Relaxed structures from a DFT study of gaseous PBr; name: phosphorus monobromide

They can include metastable forms and fragments. An ion may have rearranged or come apart. Learned potentials proposed many of the starting structures.

The neutral form of PBr (1 Br and 1 P atoms, triplet), relaxed in ωB97X-D3(BJ):
2
pbc="F F F"
P -0.711 0.205 0.79
Br 0.711 -0.205 -0.79

The cation of PBr (1 Br and 1 P atoms, charge +1, doublet), relaxed in ωB97X-D3(BJ):
2
pbc="F F F"
P -0.647 0.207 0.763
Br 0.647 -0.207 -0.763

The anion of PBr (1 Br and 1 P atoms, charge -1, doublet), relaxed in ωB97X-D3(BJ):
2
pbc="F F F"
P -0.748 0.244 0.844
Br 0.748 -0.244 -0.844
